Relaxed surfaces of MoWS4 (P-3m1)

Miller indices refer to the conventional cell with roughly a = 3.2 Å, c = 25.1 Å. A slab's termination, or an adsorbate's site, needn't be the most stable one. Unless it was free, the lattice is the bulk crystal's, which may come from another functional.

A (0001) slab (2 Mo, 8 S and 2 W atoms), relaxed in r2SCAN+rVV10:
12
Lattice="3.1745 0 0 -1.5872 2.7492 0 0 0 36.7269" pbc="T T F"
S 0 1.833 7.37
Mo 0 0 8.925
S 0 1.833 10.479
S 1.587 0.916 13.648
W 0 0 15.209
S 1.587 0.916 16.769
S 0 1.833 19.958
W 0 0 21.518
S 0 1.833 23.078
S 1.587 0.916 26.248
Mo 0 0 27.802
S 1.587 0.916 29.357
